Relaxed surfaces of NbKO3 (Amm2)

Miller indices refer to the conventional cell with roughly a = 4.0 Å, b = 5.7 Å, c = 5.7 Å. A slab's termination, or an adsorbate's site, needn't be the most stable one. Unless it was free, the lattice is the bulk crystal's, which may come from another functional.

A (010) slab (5 K, 5 Nb and 15 O atoms), relaxed in r2SCAN:
25
Lattice="3.9657 0 0 0 5.7425 0 0 0 29.808" pbc="T T F"
O 0 4.567 7.931
K 1.983 3.003 8.849
O 1.983 0.347 9.195
Nb 0 5.678 9.302
O 0 1.777 10.494
O 0 4.534 10.727
Nb 0 2.836 12.03
K 1.983 0.066 12.095
O 1.983 3.043 12.066
O 0 1.551 13.403
O 0 4.443 13.512
O 1.983 0.171 14.904
K 1.983 2.893 14.904
Nb 0 5.684 14.904
O 0 4.443 16.296
O 0 1.551 16.405
K 1.983 0.066 17.713
O 1.983 3.043 17.742
Nb 0 2.836 17.778
O 0 4.534 19.081
O 0 1.777 19.314
Nb 0 5.678 20.505
O 1.983 0.347 20.613
K 1.983 3.003 20.959
O 0 4.567 21.877

A (100) slab (12 K, 12 Nb and 36 O atoms), relaxed in r2SCAN with the first 16 atoms held:
60
Lattice="4.0512 0 0 0.0372 8.1024 0 0 0 39.3542" pbc="T T F"
O 3.932 1.868 17.694
O 1.886 3.924 17.694
Nb 4.069 4.05 17.694
O 3.951 5.919 17.694
O 1.905 7.975 17.694
Nb 4.087 8.101 17.694
K 1.974 1.965 19.677
O 3.917 3.899 19.677
K 1.993 6.016 19.677
O 3.936 7.95 19.677
O 3.932 1.868 21.66
O 1.886 3.924 21.66
Nb 4.069 4.05 21.66
O 3.951 5.919 21.66
O 1.905 7.975 21.66
Nb 4.087 8.101 21.66
K 1.883 2.12 7.619
O 3.898 3.793 7.693
Nb 3.966 4.088 9.435
O 3.843 1.707 9.461
O 1.861 7.928 9.53
O 3.866 5.995 9.559
O 1.829 3.885 9.681
Nb 4.054 7.988 9.856
K 1.945 2.027 11.653
O 3.905 3.89 11.749
K 1.962 5.895 11.654
O 3.958 7.977 11.677
Nb 4.036 4.046 13.627
O 3.914 1.832 13.706
O 1.872 3.915 13.72
O 3.928 5.946 13.679
O 1.901 7.956 13.67
Nb 0.042 8.076 13.795
K 1.969 2.027 15.7
O 3.92 3.905 15.729
K 1.989 5.945 15.699
O 3.937 7.945 15.693
O 3.939 7.956 23.625
K 1.97 1.893 23.655
O 3.918 3.894 23.661
K 1.988 6.078 23.654
Nb 0.023 4.025 25.559
O 3.932 5.883 25.648
O 1.89 7.966 25.634
O 3.91 1.894 25.675
O 1.882 3.905 25.684
Nb 4.055 8.097 25.727
O 3.924 7.941 27.606
K 1.943 1.844 27.7
O 3.939 3.926 27.678
K 1.964 6.079 27.701
Nb 4.036 3.937 29.498
O 1.847 7.937 29.673
O 3.848 1.944 29.795
O 1.842 3.877 29.824
Nb 3.947 0.036 29.919
O 3.861 5.758 29.893
K 1.901 6.171 31.735
O 3.916 7.844 31.661
